Relaxed surfaces of Gd6Zn23 (Fm-3m)

Miller indices refer to the conventional cell with roughly a = 12.6 Å. A slab's termination, or an adsorbate's site, needn't be the most stable one. Unless it was free, the lattice is the bulk crystal's, which may come from another functional.

A (211) slab (30 Gd and 115 Zn atoms, net moment 0.5 μB), relaxed in PBEsol with the first 45 atoms held:
145
Lattice="8.8558 0 0 0 21.6921 0 0 0 27.7759" pbc="T T F"
Gd 2.585 9.341 11.781
Gd 6.271 9.341 11.781
Zn 0 2.367 11.87
Zn 3.059 16.828 12.054
Zn 5.797 16.828 12.054
Gd 0 16.572 12.417
Zn 0 0 12.845
Zn 4.428 0 12.845
Zn 4.428 2.667 12.845
Zn 4.428 7.1 12.845
Zn 0 8.12 12.803
Zn 0 10.846 12.845
Zn 4.428 14.592 12.845
Zn 4.428 19.025 12.845
Zn 0 13.572 12.887
Gd 0 5.12 13.273
Zn 3.059 4.864 13.635
Zn 5.797 4.864 13.635
Zn 0 19.325 13.82
Gd 2.585 12.351 13.909
Gd 6.271 12.351 13.909
Zn 2.214 7.231 14.123
Zn 6.642 7.231 14.123
Zn 2.178 15.35 14.144
Zn 6.678 15.35 14.144
Zn 2.214 18.077 14.123
Zn 6.642 18.077 14.123
Zn 2.25 20.803 14.102
Zn 6.605 20.803 14.102
Gd 1.843 2.111 14.337
Gd 7.013 2.111 14.337
Zn 4.428 16.828 14.426
Zn 1.369 9.597 14.611
Zn 7.487 9.597 14.611
Gd 4.428 9.341 14.973
Zn 4.428 0.889 15.359
Zn 4.428 3.615 15.401
Zn 4.428 6.342 15.443
Zn 0 7.361 15.401
Zn 0 11.795 15.401
Zn 0 14.461 15.401
Zn 4.428 14.461 15.401
Zn 0 17.128 15.401
Zn 0 21.561 15.401
Gd 4.428 19.582 15.83
Zn 4.421 17.204 7.682
Zn 8.85 0.965 7.806
Zn 8.853 3.825 7.846
Zn 4.427 7.411 7.844
Zn -0.001 14.551 7.788
Zn 4.424 11.925 7.928
Zn 4.417 21.267 7.857
Zn 8.848 6.608 7.953
Zn 4.423 14.653 8.092
Gd 8.84 19.564 8.074
Zn 2.991 19.198 8.426
Zn 5.836 19.201 8.422
Zn 6.637 13.396 8.548
Zn 2.212 13.4 8.564
Zn 8.85 12.066 8.669
Gd 2.478 5.26 8.788
Gd 6.366 5.252 8.785
Zn 2.024 8.187 8.869
Zn 6.829 8.181 8.87
Zn 2.188 21.619 8.912
Zn 6.651 21.621 8.908
Zn 2.217 10.797 9
Zn 6.631 10.794 9
Gd 6.924 16.409 9.141
Gd 1.923 16.41 9.151
Zn 4.424 9.6 9.289
Zn 1.407 2.372 9.442
Zn 7.444 2.372 9.444
Gd 4.426 2.072 9.818
Zn 8.853 9.787 9.965
Zn 8.85 0.105 10.285
Zn 8.852 14.311 10.34
Zn 4.424 18.128 10.318
Zn 8.851 4.58 10.37
Zn 4.429 7.264 10.365
Zn 4.426 15.419 10.441
Zn 0.005 7.203 10.456
Zn 4.418 20.794 10.457
Gd 4.423 12.416 10.679
Zn 1.365 12.094 11.058
Zn 7.479 12.093 11.06
Zn 4.426 4.828 11.156
Gd 1.818 19.547 11.281
Gd 7.025 19.556 11.278
Zn 2.272 0.869 11.545
Zn 6.583 0.874 11.545
Zn 2.229 3.605 11.531
Zn 6.625 3.606 11.532
Zn 2.207 6.327 11.576
Zn 6.649 6.326 11.572
Zn 2.199 14.458 11.582
Zn 6.654 14.46 11.581
Zn 1.367 19.326 16.216
Zn 7.481 19.316 16.221
Zn 4.428 12.101 16.336
Gd 1.868 5.071 16.477
Gd 6.989 5.082 16.472
Zn 2.25 8.07 16.627
Zn 6.613 8.081 16.631
Zn 2.118 13.547 16.622
Zn 6.74 13.536 16.625
Zn 2.194 10.867 16.706
Zn 6.67 10.866 16.707
Zn 2.237 21.67 16.686
Zn 6.62 21.665 16.683
Gd 2.58 16.574 16.929
Gd 6.294 16.552 16.918
Zn 3.091 2.362 17.094
Zn 5.78 2.365 17.091
Zn 0.008 9.567 17.053
Gd 0.006 2.118 17.606
Zn 0.014 15.237 17.89
Zn 4.433 7.462 18.043
Zn 4.442 10.073 17.98
Zn 4.437 14.263 17.981
Zn 0.004 18.126 18.015
Zn 4.43 0.049 18.092
Zn 0.008 7.218 18.109
Zn 8.842 20.864 18.091
Zn 4.432 4.699 18.262
Gd 0.005 12.294 18.476
Zn 0.003 4.855 18.93
Zn 3.095 12.113 18.868
Zn 5.77 12.115 18.875
Zn 2.365 6.233 19.094
Zn 6.504 6.232 19.095
Zn 2.188 14.443 19.138
Zn 6.691 14.438 19.141
Gd 6.301 19.528 19.062
Gd 2.535 19.558 19.055
Zn 2.265 0.978 19.21
Zn 6.602 0.96 19.206
Zn 2.21 3.6 19.202
Zn 6.657 3.598 19.197
Gd 2 9.219 19.311
Gd 6.894 9.228 19.315
Zn 4.436 2.343 19.515
Zn 1.367 16.776 19.668
Zn 7.539 16.761 19.68
Gd 4.463 16.476 19.983

A (511) slab (30 Gd and 115 Zn atoms, net moment 0.1 μB), relaxed in PBEsol with the first 53 atoms held:
145
Lattice="8.8558 0 0 -4.4279 23.008 0 0 0 27.4748" pbc="T T F"
Zn 4.428 8.479 11.622
Zn 3.059 10.814 11.634
Zn 5.797 10.814 11.634
Zn -2.178 20.032 11.582
Zn 2.178 20.032 11.582
Gd 1.843 3.478 11.807
Gd 7.013 3.478 11.807
Zn 4.428 18.545 11.809
Zn 0 22.128 12.175
Zn 0 5.965 12.51
Zn 4.428 5.965 12.51
Zn 0 13.758 12.467
Zn -2.214 17.469 12.51
Zn 2.214 17.469 12.51
Zn 4.428 21.18 12.554
Zn 4.428 12.81 12.846
Gd 1.843 8.452 13.214
Gd 7.013 8.452 13.214
Zn 0 16.393 13.212
Zn 3.059 1.116 13.386
Zn 5.797 1.116 13.386
Zn 4.428 3.451 13.399
Zn -2.25 14.906 13.439
Zn 2.25 14.906 13.439
Gd 0 19.457 13.618
Zn 4.428 10.226 13.716
Zn -2.214 21.73 13.716
Zn 2.214 21.73 13.716
Gd 0 0.995 13.813
Zn 2.25 5.546 13.992
Zn 6.605 5.546 13.992
Zn 4.428 17.001 14.032
Zn -3.059 19.336 14.045
Zn 3.059 19.336 14.045
Zn 0 4.059 14.219
Gd -1.843 11.999 14.217
Gd 1.843 11.999 14.217
Zn 4.428 7.641 14.585
Zn 2.214 2.983 14.921
Zn 6.642 2.983 14.921
Zn 0 14.487 14.921
Zn 4.428 14.487 14.921
Zn 0 22.279 14.877
Zn 0 6.694 14.964
Zn 4.428 21.332 15.257
Zn 4.428 1.906 15.622
Gd -1.843 16.974 15.624
Gd 1.843 16.974 15.624
Zn 2.178 0.419 15.849
Zn 6.678 0.419 15.849
Zn 3.059 9.637 15.797
Zn 5.797 9.637 15.797
Zn 4.428 11.972 15.81
Zn 4.429 12.067 7.797
Zn 2.183 0.326 7.946
Zn 6.669 0.328 7.94
Zn -0.003 19.047 8.195
Gd -2.547 14.327 8.399
Gd 2.537 14.322 8.396
Zn 4.425 22.254 8.386
Zn -1.303 6.972 8.589
Zn 1.303 6.973 8.589
Zn -1.972 20.813 8.621
Zn 1.966 20.816 8.616
Gd -0.008 2.453 8.667
Zn 0.001 9.363 8.726
Zn -0.002 16.265 8.784
Zn 2.253 4.685 9.001
Zn 6.604 4.684 9.001
Gd 4.429 6.92 9
Zn -2.125 11.364 9.018
Zn 2.122 11.357 9.015
Zn -0.003 22.868 9.134
Zn 3.042 2.313 9.18
Zn 5.792 2.317 9.166
Zn 4.428 10.03 9.394
Gd -2.517 17.975 9.371
Gd 2.514 17.977 9.364
Zn -0.005 13.565 9.713
Zn -0.001 5.157 10.043
Zn 2.236 8.906 10.031
Zn 6.622 8.911 10.028
Zn 4.427 20.357 9.989
Zn 4.427 12.67 10.247
Zn -0.001 20.455 10.34
Zn 4.426 4.259 10.393
Gd -2.569 22.907 10.765
Gd 2.565 22.907 10.757
Zn 0.001 7.857 10.89
Zn -1.366 15.598 10.938
Zn 1.37 15.6 10.934
Zn 0 17.888 11.005
Zn 2.287 6.401 11.066
Zn 6.573 6.4 11.065
Gd -0.002 10.956 11.208
Zn 4.427 1.696 11.275
Zn -2.201 13.215 11.295
Zn 2.199 13.215 11.293
Gd 4.431 15.5 11.3
Zn 2.268 7.24 16.137
Zn 6.591 7.241 16.138
Zn 4.43 18.727 16.13
Gd 4.426 4.973 16.186
Gd 0.002 9.489 16.189
Zn -0.003 2.466 16.441
Zn -2.294 14.078 16.391
Zn 2.291 14.077 16.392
Zn 1.4 4.79 16.495
Zn 7.451 4.791 16.499
Zn 0.001 12.544 16.504
Gd -1.864 20.562 16.693
Gd 1.864 20.561 16.7
Zn 4.431 16.1 16.853
Zn 4.429 0.023 17.244
Zn 4.426 22.884 17.22
Zn 2.265 11.584 17.361
Zn 6.59 11.588 17.358
Zn 0.003 15.318 17.397
Zn 0.004 6.693 17.462
Zn 4.432 7.859 17.548
Gd 2.551 2.409 18.109
Gd 6.305 2.409 18.117
Zn 4.43 10.449 18.076
Zn -3.03 18.263 18.273
Zn 3.054 18.262 18.278
Zn 2.257 9.187 18.387
Zn 6.607 9.199 18.393
Gd 4.428 13.546 18.447
Zn 4.43 20.511 18.386
Zn -2.252 15.78 18.498
Zn 2.26 15.782 18.502
Zn 0.001 4.08 18.61
Zn 0.002 11.1 18.734
Gd 0.013 17.999 18.679
Zn -1.288 13.46 18.828
Zn 1.29 13.462 18.828
Gd 2.324 6.212 19.043
Gd 6.544 6.223 19.048
Zn -0.009 21.107 18.953
Zn -2.399 22.564 18.95
Zn 2.391 22.566 18.952
Zn 0.005 8.465 19.191
Zn -0.002 1.398 19.266
Zn 4.436 16.482 19.499
Zn 4.42 0.598 19.701

A (110) slab (18 Gd and 69 Zn atoms, net moment 0.6 μB), relaxed in PBEsol with the first 33 atoms held:
87
Lattice="8.8558 0 0 0 12.524 0 0 0 28.6637" pbc="T T F"
Zn 4.428 2.163 12.118
Zn 4.428 10.361 12.118
Gd 1.843 6.262 12.592
Gd 7.013 6.262 12.592
Zn 0 1.54 12.926
Zn 0 10.984 12.926
Zn 2.214 3.131 12.963
Zn 6.642 3.131 12.963
Zn 4.428 4.722 12.999
Zn 4.428 7.802 12.999
Zn 2.214 9.393 12.963
Zn 6.642 9.393 12.963
Gd 2.585 0 13.334
Gd 6.271 0 13.334
Zn 0 4.099 13.807
Zn 0 8.425 13.807
Zn 0 0 15.177
Zn 1.369 2.163 15.177
Zn 7.487 2.163 15.177
Gd 4.428 2.606 15.177
Zn 2.25 4.722 15.177
Zn 6.605 4.722 15.177
Zn 0 6.262 15.177
Zn 4.428 6.262 15.177
Zn 2.25 7.802 15.177
Zn 6.605 7.802 15.177
Gd 4.428 9.918 15.177
Zn 1.369 10.361 15.177
Zn 7.487 10.361 15.177
Zn 0 4.099 16.546
Zn 0 8.425 16.546
Gd 2.585 0 17.02
Gd 6.271 0 17.02
Zn 8.853 4.062 7.842
Gd 2.457 12.511 8.281
Gd 6.405 12.513 8.282
Zn 4.423 4.548 8.424
Zn 4.428 7.961 8.41
Zn 2.204 3.093 8.529
Zn 6.646 3.095 8.527
Zn 0.005 1.524 8.595
Zn 2.139 9.397 8.577
Zn 6.733 9.392 8.576
Zn 0.001 10.939 8.609
Gd 1.952 6.243 8.828
Gd 6.898 6.237 8.823
Zn 4.427 2.093 9.303
Zn 4.435 10.416 9.292
Gd 8.85 3.715 10.738
Zn 3.07 4.112 10.744
Zn 5.777 4.109 10.744
Zn 3.082 8.399 10.747
Zn 5.786 8.395 10.744
Gd 0.008 8.846 10.72
Zn 4.429 12.52 10.739
Zn 0 0.011 10.792
Zn 2.171 1.552 10.768
Zn 6.681 1.553 10.77
Zn 4.428 6.255 10.763
Zn 2.173 10.983 10.789
Zn 6.692 10.982 10.788
Zn 4.42 4.704 17.341
Zn 4.425 7.81 17.307
Zn 0 1.518 17.353
Zn 2.198 3.13 17.435
Zn 6.655 3.128 17.433
Zn 2.211 9.374 17.393
Zn 6.645 9.373 17.392
Zn 0 10.981 17.373
Gd 1.868 6.246 17.822
Gd 6.975 6.238 17.81
Zn 4.425 2.114 18.074
Zn 4.429 10.382 18.248
Zn 8.852 0 19.48
Gd 8.853 3.402 19.622
Zn 4.424 6.257 19.616
Gd 8.854 8.996 19.599
Zn 4.423 12.49 19.592
Zn 3.042 4.02 19.707
Zn 5.802 4.015 19.7
Zn 3.076 8.492 19.665
Zn 5.785 8.482 19.66
Zn 2.206 11.045 19.654
Zn 6.646 11.05 19.651
Zn 6.627 1.342 19.847
Zn 2.216 1.336 19.851
Zn 4.419 2.166 20.796

A (311) slab (18 Gd and 69 Zn atoms, net moment 0.3 μB), relaxed in PBEsol with the first 29 atoms held:
87
Lattice="8.8558 0 0 -4.4279 14.6856 0 0 0 26.0757" pbc="T T F"
Gd 2.585 2.338 11.466
Gd 6.271 2.338 11.466
Zn 4.428 7.694 11.6
Zn 0 12.525 11.736
Zn 0 6.697 11.819
Zn -2.25 14.029 11.757
Zn 2.25 14.029 11.757
Zn 0 4.005 12.252
Zn -2.214 11.348 12.252
Zn 2.214 11.348 12.252
Zn 0 1.313 12.685
Zn -2.178 8.667 12.747
Zn 2.178 8.667 12.747
Zn 4.428 10.171 12.768
Zn 4.428 0.316 12.904
Gd 2.585 5.672 13.038
Gd 6.271 5.672 13.038
Zn 0 10.637 13.676
Gd 4.428 13.127 13.671
Zn 2.214 0.668 14.14
Zn 6.642 0.668 14.14
Zn 0 8.01 14.14
Zn 4.428 8.01 14.14
Zn -1.369 12.938 14.072
Zn 1.369 12.938 14.072
Zn 1.369 3.083 14.208
Zn 7.487 3.083 14.208
Gd 4.428 2.894 14.61
Zn 0 5.384 14.604
Gd -1.995 9 7.742
Gd 1.978 9.01 7.747
Zn 0.004 14.482 7.928
Zn -0.003 4.561 7.963
Zn 2.178 5.96 8.06
Zn 6.671 5.957 8.056
Zn 4.428 13.685 8.2
Zn 4.426 10.856 8.401
Zn 2.222 3.346 8.495
Zn 6.631 3.341 8.502
Zn 2.036 0.716 8.792
Zn 6.824 0.713 8.794
Zn -0.003 7.069 8.934
Zn 4.421 7.883 8.864
Zn 4.426 2.189 8.994
Gd -1.893 12.433 9.189
Gd 1.891 12.433 9.198
Zn 0.001 2.447 9.511
Gd 4.424 5.096 9.855
Zn 4.426 0.037 10.429
Zn -1.35 4.934 10.361
Zn 1.336 4.934 10.357
Zn -2.173 7.38 10.376
Zn 2.17 7.377 10.378
Zn 3.079 9.796 10.391
Zn 5.784 9.8 10.389
Zn 0.002 0.039 10.532
Gd 0.003 9.605 10.727
Zn 4.429 12.084 10.831
Zn 0.001 1.06 15.319
Gd -2.582 10.382 15.272
Gd 2.591 10.388 15.27
Zn 0.001 14.642 15.417
Zn 4.428 5.877 15.457
Zn -2.134 7.365 15.508
Zn 2.133 7.368 15.506
Zn 0.003 11.996 15.982
Zn 2.178 4.752 16.085
Zn 6.677 4.75 16.086
Zn 0.007 9.356 16.493
Zn 0.002 3.52 16.553
Zn 4.43 8.401 16.704
Zn 2.252 2.282 16.918
Zn 6.606 2.278 16.905
Gd -2.493 13.875 16.902
Gd 2.498 13.878 16.895
Zn 4.431 4.034 17.402
Gd 0.001 6.52 17.481
Zn 4.43 1.146 17.599
Zn -2.157 8.747 17.822
Zn 2.162 8.75 17.819
Zn -0.002 1.268 17.881
Zn 3.122 6.4 17.858
Zn 5.737 6.402 17.861
Zn -1.411 11.184 17.987
Zn 1.444 11.197 17.979
Gd 4.444 10.868 18.38
Zn 0.005 13.289 18.417

A (210) slab (24 Gd and 92 Zn atoms, net moment 0.5 μB), relaxed in PBEsol with the first 39 atoms held:
116
Lattice="12.524 0 0 -6.262 14.0022 0 0 0 26.5818" pbc="T T F"
Gd 0 11.671 11.437
Zn 4.099 2.902 11.635
Zn 8.425 2.902 11.635
Zn 1.54 2.066 11.914
Zn 10.984 2.066 11.914
Zn -1.54 9.09 11.868
Zn 1.54 9.09 11.868
Gd 6.262 7.236 12.133
Zn 2.163 4.634 12.501
Zn 10.361 4.634 12.501
Zn 0 0 12.602
Gd 3.656 0 12.602
Gd 8.868 0 12.602
Zn -3.131 7.001 12.602
Zn 3.131 7.001 12.602
Zn -4.099 9.369 12.704
Zn 4.099 9.369 12.704
Gd 0 6.766 13.072
Zn 4.722 4.912 13.337
Zn 7.802 4.912 13.337
Zn -4.722 11.936 13.291
Zn 4.722 11.936 13.291
Zn -2.163 11.101 13.57
Zn 2.163 11.101 13.57
Gd 6.262 2.331 13.768
Zn 3.131 2.8 14.003
Zn 9.393 2.8 14.003
Zn 0 9.802 14.003
Zn 6.262 9.802 14.003
Gd 0 3.27 14.237
Zn -2.163 8.503 14.436
Zn 2.163 8.503 14.436
Zn 1.54 0.689 14.668
Zn 10.984 0.689 14.668
Zn 4.722 7.667 14.714
Zn 7.802 7.667 14.714
Gd 0 12.837 14.934
Zn -4.099 10.235 15.302
Zn 4.099 10.235 15.302
Zn 4.626 0.72 7.945
Zn -1.387 7.895 7.907
Zn 1.357 7.915 7.884
Zn -4.117 13.733 8.062
Zn 4.08 13.747 8.112
Gd -0.001 5.342 8.209
Zn 3.105 5.779 8.378
Zn 9.415 5.769 8.39
Zn 6.246 12.513 8.38
Gd 6.241 5.941 8.625
Zn -0.057 12.633 8.584
Zn -4.03 11.231 8.761
Zn 3.987 11.269 8.759
Zn 4.587 3.396 8.887
Zn 1.478 10.41 8.928
Zn 7.958 3.538 9.01
Zn -1.5 10.353 8.967
Gd -0.008 1.569 9.327
Zn 2.138 13.05 9.668
Zn 3.032 1.393 9.837
Zn 9.4 1.405 9.754
Zn 2.129 3.792 9.789
Zn 10.412 3.773 9.805
Gd -3.622 8.375 9.784
Gd 3.584 8.394 9.77
Zn -2.213 12.973 9.768
Zn 0.007 8.358 10.031
Gd 6.3 1.244 10.228
Zn -1.549 6.303 10.54
Zn 1.545 6.301 10.539
Zn -4.789 13.288 10.651
Zn 4.774 13.302 10.677
Zn 4.109 5.475 10.752
Zn 8.41 5.495 10.783
Gd 6.249 10.677 10.856
Zn 0.004 4.18 11.19
Zn 6.255 4.214 11.214
Zn -3.159 11.158 11.206
Zn 3.134 11.199 11.189
Zn 6.256 5.617 15.299
Zn 8.388 0.968 15.447
Gd 2.583 5.606 15.435
Gd 9.957 5.604 15.427
Zn -3.164 12.619 15.409
Zn 3.157 12.629 15.395
Zn 4.124 0.963 15.455
Zn 4.737 3.577 16.021
Zn 7.771 3.577 16.014
Zn 1.581 10.476 16.001
Gd 6.255 12.364 15.977
Zn -1.546 10.501 16.057
Zn 2.112 2.692 16.435
Zn 10.414 2.701 16.422
Gd -0.058 8.014 16.639
Zn 0.004 1.333 16.785
Zn 6.246 1.527 16.81
Zn -3.196 8.438 16.883
Zn 3.218 8.435 16.884
Gd 6.272 8.879 17.017
Zn 2.255 0.139 17.334
Zn 10.277 0.176 17.31
Zn 4.802 6.331 17.389
Zn 7.698 6.324 17.4
Zn -1.402 13.487 17.689
Zn 1.407 13.531 17.671
Gd -0.004 4.371 17.809
Zn 0.101 11.295 17.908
Zn 4.012 1.938 18.095
Zn 8.492 1.922 18.083
Zn 3.214 4.328 18.113
Zn 9.256 4.264 18.119
Gd -3.385 11.247 18.132
Gd 3.402 11.325 18.129
Zn -2.239 6.534 18.169
Zn 2.101 6.636 18.245
Gd 6.251 4.039 18.536
Zn 1.459 9.153 18.797
